Relaxed crystal structures

Zr5As2Te4 (R-3m), relaxed in r2SCAN+rVV10:
{"group": "R-3m", "cell": {"a": 3.878, "c": 61.804}, "sites": [["Zr", "3a", 0, 0, 0], ["Zr", "6c", 0, 0, 0.0626], ["Zr", "6c", 0, 0, 0.4437], ["As", "6c", 0, 0, 0.2473], ["Te", "6c", 0, 0, 0.1403], ["Te", "6c", 0, 0, 0.3637]]}

Zr5As2Te4 (C2/m), relaxed in r2SCAN+rVV10:
{"group": "C2/m", "cell": {"a": 20.076, "b": 3.94, "c": 6.94, "beta": 96.86}, "sites": [["Zr", "2a", 0, 0, 0], ["Zr", "4i", 0.1803, 0, 0.0747], ["Zr", "4i", 0.6811, 0, 0.5427], ["As", "4i", 0.2451, 0, 0.7538], ["Te", "4i", 0.0841, 0, 0.3658], ["Te", "4i", 0.5867, 0, 0.8489]]}

TlZrTe2 (P-3m1), relaxed in r2SCAN+rVV10:
{"group": "P-3m1", "cell": {"a": 3.998, "c": 8.756}, "sites": [["Tl", "1a", 0, 0, 0], ["Zr", "1b", 0, 0, 0.5], ["Te", "2d", "1/3", "2/3", 0.296]]}

Zr3AsTe3 (P21/m), relaxed in r2SCAN+rVV10:
{"group": "P2_1/m", "cell": {"a": 8.11, "b": 3.983, "c": 11.24, "beta": 90.54}, "sites": [["Zr", "2e", 0.0998, 0.25, 0.1175], ["Zr", "2e", 0.1156, 0.25, 0.6423], ["Zr", "2e", 0.6694, 0.25, 0.1248], ["As", "2e", 0.1174, 0.25, 0.8787], ["Te", "2e", 0.1488, 0.25, 0.3774], ["Te", "2e", 0.6171, 0.25, 0.8665], ["Te", "2e", 0.6262, 0.25, 0.377]]}

Zr3AsTe3 (P63/m), relaxed in r2SCAN+rVV10:
{"group": "P6_3/m", "cell": {"a": 10.982, "c": 3.853}, "sites": [["Zr", "6h", 0.5007, 0.1421, 0.25], ["As", "2c", "1/3", "2/3", 0.25], ["Te", "6h", 0.344, 0.2953, 0.25]]}

InZr2Te4 (P2/m), relaxed in r2SCAN+rVV10:
{"group": "P2/m", "cell": {"a": 6.902, "b": 3.989, "c": 8.402, "beta": 90.92}, "sites": [["In", "1a", 0, 0, 0], ["Zr", "1c", 0, 0, 0.5], ["Zr", "1h", 0.5, 0.5, 0.5], ["Te", "2m", 0.3311, 0, 0.2873], ["Te", "2n", 0.1718, 0.5, 0.7136]]}

InZr2Te4 (P-3m1), relaxed in r2SCAN+rVV10:
{"group": "P-3m1", "cell": {"a": 3.982, "c": 15.405}, "sites": [["In", "1a", 0, 0, 0], ["Zr", "2c", 0, 0, 0.2834], ["Te", "2d", "1/3", "2/3", 0.165], ["Te", "2d", "1/3", "2/3", 0.6028]]}
